Relaxed surfaces of Os2B3 (P63/mmc)

Miller indices refer to the conventional cell with roughly a = 2.9 Å, c = 12.9 Å. A slab's termination, or an adsorbate's site, needn't be the most stable one. Unless it was free, the lattice is the bulk crystal's, which may come from another functional.

A (0001) slab with B2Os2 beyond the crystal's formula (8 B and 6 Os atoms), relaxed in r2SCAN:
14
Lattice="2.928 0 0 -1.464 2.5357 0 0 0 30.8499" pbc="T T F"
Os 0 1.69 7.284
B 1.464 0.845 8.577
B 0 1.69 9.387
Os 1.464 0.845 10.783
B 0 1.69 12.215
Os 1.464 0.845 13.623
B 0 1.69 15.029
B 1.464 0.845 15.821
Os 0 1.69 17.226
B 1.464 0.845 18.635
Os 0 1.69 20.067
B 1.464 0.845 21.463
B 0 1.69 22.273
Os 1.464 0.845 23.566

A (0001) slab (12 B and 8 Os atoms), relaxed in r2SCAN:
20
Lattice="2.928 0 0 0 5.0715 0 0 0 27.2499" pbc="T T F"
B 1.464 0.838 7.407
Os 0 1.72 8.626
Os 1.464 4.216 8.616
B 1.464 0.822 9.998
B 0 3.407 9.995
B 0 1.7 10.793
B 1.464 4.213 10.767
Os 1.464 0.836 12.191
Os 0 3.383 12.215
B 0 1.685 13.62
B 1.464 4.221 13.63
Os 1.464 0.847 15.035
Os 0 3.372 15.059
B 0 1.677 16.483
B 1.464 4.235 16.457
B 1.464 0.872 17.255
B 0 3.358 17.252
Os 0 1.681 18.634
Os 1.464 4.256 18.624
B 0 3.374 19.842
